Relaxed structures from a DFT study of Sb on Se's site at the intrinsic stacking fault on (111) in ZnSe (F-43m)

They can include metastable forms and reference structures, such as a clean host or a free molecule. Learned potentials proposed many of the starting structures, and made any amorphous part.

A guest at one site (SbSe95Zn96, charge -1), relaxed in r2SCAN:
192
Lattice="12.0207 -6.9402 0 0 13.8803 0 0 0 26.1967" pbc="T T T"
Zn 4.049 -0.023 0.004
Zn 2.004 3.519 0.004
Zn 11.979 6.916 0.004
Se 6.024 -3.473 2.447
Se 10.026 -3.475 2.439
Se 8.023 -0.009 2.447
Se 6.002 3.466 2.439
Se 10.004 3.468 2.447
Se 8.005 6.931 2.447
Se 0.004 6.954 2.447
Se 4.003 6.954 2.447
Se 2.004 10.42 2.439
Se 4.044 -0.021 2.489
Se 2.004 3.513 2.489
Se 11.984 6.919 2.488
Zn 8.024 -4.634 3.249
Zn 10.029 -1.161 3.249
Zn 2.004 -1.14 3.246
Zn 0.014 2.306 3.246
Zn 3.993 2.306 3.247
Zn 8.004 2.307 3.249
Zn 5.999 5.779 3.249
Zn -0.001 9.267 3.249
Zn 4.009 9.267 3.249
Zn 6.028 -1.166 3.288
Zn 2.003 5.804 3.288
Zn 10 5.774 3.288
Se 8.019 -4.63 5.714
Se 2.004 -1.157 5.719
Se 6.025 -1.165 5.744
Se 10.023 -1.158 5.714
Se 0 2.314 5.719
Se 4.007 2.314 5.719
Se 8.009 2.31 5.714
Se 2.004 5.801 5.744
Se 6.005 5.782 5.714
Se 10.003 5.776 5.744
Se -0.001 9.26 5.714
Se 4.008 9.26 5.714
Zn 10.021 -5.784 6.53
Zn 4.006 -2.309 6.53
Zn 8.028 -2.321 6.537
Zn 2.004 1.157 6.527
Zn 6.007 1.156 6.53
Zn 10.017 1.157 6.52
Zn 0.003 4.624 6.53
Zn 4.004 4.625 6.53
Zn 8 4.619 6.537
Zn 2.004 8.114 6.537
Zn 6.011 8.097 6.52
Zn 0.001 11.571 6.53
Se 10.017 -5.783 8.99
Se 4.007 -2.313 8.99
Se 8.019 -2.316 8.993
Se 2.004 1.157 8.987
Se 6.011 1.157 8.99
Se 10.017 1.157 8.98
Se 0 4.627 8.99
Se 4.007 4.627 8.99
Se 8.009 4.624 8.993
Se 2.004 8.104 8.993
Se 6.011 8.097 8.98
Se 0 11.567 8.99
Zn 6.011 -3.471 9.804
Zn 10.021 -3.472 9.812
Zn 0.001 0.001 9.806
Zn 4.007 0.001 9.806
Zn 8.016 0.001 9.804
Zn 2.004 3.47 9.806
Zn 6.007 3.469 9.812
Zn 10.017 3.469 9.804
Zn -0.001 6.942 9.804
Zn 4.008 6.942 9.804
Zn 8.012 6.941 9.804
Zn 2.004 10.415 9.812
Se 10.017 -3.469 12.27
Se 0 0 12.266
Se 4.007 0 12.265
Se 8.016 0.002 12.263
Se 12.019 0.001 12.263
Se 2.004 3.471 12.265
Se 6.011 3.471 12.27
Se 10.018 3.468 12.263
Se 4.009 6.941 12.263
Se 8.012 6.942 12.263
Se 2.004 10.41 12.27
Se 6.01 10.409 12.263
Zn 10.016 -5.784 13.09
Zn 4.009 -2.313 13.09
Zn 8.011 -2.311 13.088
Zn 2.004 1.157 13.092
Zn 6.012 1.156 13.09
Zn 10.017 1.157 13.095
Zn 0.001 4.629 13.09
Zn 4.006 4.629 13.09
Zn 8.017 4.629 13.088
Zn 12.019 4.627 13.09
Zn 2.004 8.093 13.088
Zn 6.01 8.097 13.095
Se 10.016 -5.782 15.543
Se 8.005 -2.308 15.54
Se 12.019 -2.313 15.543
Se 2.004 1.157 15.544
Se 6.012 1.158 15.543
Se 4.009 4.628 15.543
Se 8.023 4.633 15.54
Se 2.004 8.086 15.54
Se 0.001 11.566 15.543
Se 4.006 11.566 15.543
Se 10.017 1.157 15.55
Se 6.011 8.097 15.55
Zn 12.019 -6.94 16.368
Zn 6.007 -3.469 16.375
Zn 10.008 -3.464 16.356
Zn 4.009 0 16.368
Zn 8.012 0.003 16.376
Zn 2.004 3.472 16.368
Zn 6.02 3.476 16.356
Zn 10.021 3.471 16.376
Zn -0.001 6.938 16.376
Zn 4.008 6.938 16.375
Zn 8.016 6.943 16.375
Zn 2.004 10.4 16.356
Se 6.005 -3.467 18.821
Se 9.999 -3.459 18.795
Se 0.001 0.001 18.808
Se 4.006 0.001 18.808
Se 8.009 0.004 18.821
Se 2.004 3.469 18.808
Se 6.029 3.481 18.795
Se 10.023 3.473 18.821
Se -0.001 6.935 18.821
Se 4.008 6.935 18.821
Se 8.019 6.944 18.821
Se 2.004 10.389 18.795
Zn 8.011 -4.622 19.646
Zn 12 -4.614 19.616
Zn 10.012 -1.156 19.646
Zn 4.028 2.326 19.615
Zn 8.017 2.319 19.646
Zn 6.016 5.784 19.646
Zn 0.003 9.249 19.646
Zn 4.005 9.249 19.646
Zn 2.004 12.7 19.615
Zn 6.003 -1.152 19.651
Zn 2.004 5.775 19.651
Zn 10.025 5.788 19.651
Se 11.998 -4.613 22.039
Se 4.03 2.327 22.038
Se 2.004 12.697 22.038
Se 8.012 -4.623 22.09
Se 6.004 -1.153 22.096
Se 10.014 -1.157 22.09
Se 8.016 2.317 22.09
Se 2.004 5.777 22.096
Se 6.014 5.784 22.09
Se 10.024 5.787 22.096
Se 0.002 9.251 22.09
Se 4.005 9.251 22.09
Zn 10.028 -5.774 22.923
Zn 8.008 -2.309 22.916
Zn 12.019 -2.327 22.923
Zn 2.004 1.157 22.862
Zn 5.999 1.166 22.923
Zn 10.017 1.157 22.907
Zn 4.009 4.613 22.923
Zn 8.02 4.631 22.916
Zn 2.004 8.09 22.916
Zn 6.01 8.097 22.907
Zn 0.014 11.572 22.923
Zn 3.994 11.573 22.923
Se 8.025 -2.319 25.367
Se 12.003 -2.262 25.371
Se 6.064 1.147 25.371
Sb 2.003 1.157 25.368
Se 10.018 1.157 25.358
Se 8.003 4.621 25.367
Se 11.985 4.585 25.371
Se 4.025 4.679 25.371
Se 2.004 8.11 25.367
Se 6.01 8.098 25.358
Se 9.964 8.087 25.371
Se 4.042 11.526 25.371
Zn 10.036 -3.481 26.169
Zn 8.039 -0.009 26.179
Zn 12.017 0.027 26.179
Zn 5.992 3.46 26.169
Zn 9.997 3.454 26.179
Zn 7.989 6.931 26.179
Zn 4.011 6.967 26.179
Zn 2.004 10.432 26.169
Zn 6.031 10.394 26.179
